Relaxed crystal structures

CuFeO(AsO4) (C2/c), relaxed in r2SCAN+U:
{"group": "C2/c", "cell": {"a": 8.158, "b": 7.455, "c": 7.538, "beta": 126.53}, "sites": [["Fe", "4a", 0, 0, 0], ["Cu", "4c", 0.25, 0.25, 0], ["As", "4e", 0, 0.3832, 0.25], ["O", "4e", 0, 0.8897, 0.25], ["O", "8f", 0.3023, 0.027, 0.156], ["O", "8f", -0.0149, 0.2593, 0.0568]]}

NiFeO(AsO4) (C2/c), relaxed in PBE+U:
{"group": "C2/c", "cell": {"a": 7.903, "b": 7.892, "c": 7.326, "beta": 121.1}, "sites": [["Fe", "4a", 0, 0, 0], ["Ni", "4c", 0.25, 0.25, 0], ["As", "4e", 0, 0.381, 0.25], ["O", "4e", 0, 0.8979, 0.25], ["O", "8f", 0.3, 0.0116, 0.1313], ["O", "8f", 0.0299, 0.2551, 0.0796]]}

CoFeO(AsO4) (C2/c), relaxed in PBE+U:
{"group": "C2/c", "cell": {"a": 7.949, "b": 7.902, "c": 7.322, "beta": 120.92}, "sites": [["Fe", "4a", 0, 0, 0], ["Co", "4c", 0.25, 0.25, 0], ["As", "4e", 0, 0.3811, 0.25], ["O", "4e", 0, 0.9019, 0.25], ["O", "8f", 0.3007, 0.0114, 0.1315], ["O", "8f", 0.0273, 0.2558, 0.0772]]}

Fe2TiO5 (C2/c), relaxed in PBE+U:
{"group": "C2/c", "cell": {"a": 10.261, "b": 5.054, "c": 7.118, "beta": 111.09}, "sites": [["Ti", "4a", 0, 0, 0], ["Fe", "8f", 0.1359, 0.5048, 0.2287], ["O", "8f", 0.0824, 0.6678, 0.4511], ["O", "8f", 0.1847, -0.1515, 0.1505], ["O", "4e", 0, 0.1835, 0.25]]}

Fe2GeO5 (I41/amd), relaxed in PBE+U:
{"group": "I4_1/amd", "origin": 2, "cell": {"a": 5.595, "c": 12.766}, "sites": [["Fe", "8c", 0, 0, 0], ["Ge", "4b", 0, 0.25, 0.375], ["O", "4a", 0, 0.75, 0.125], ["O", "16h", 0, 0.4845, 0.699]]}
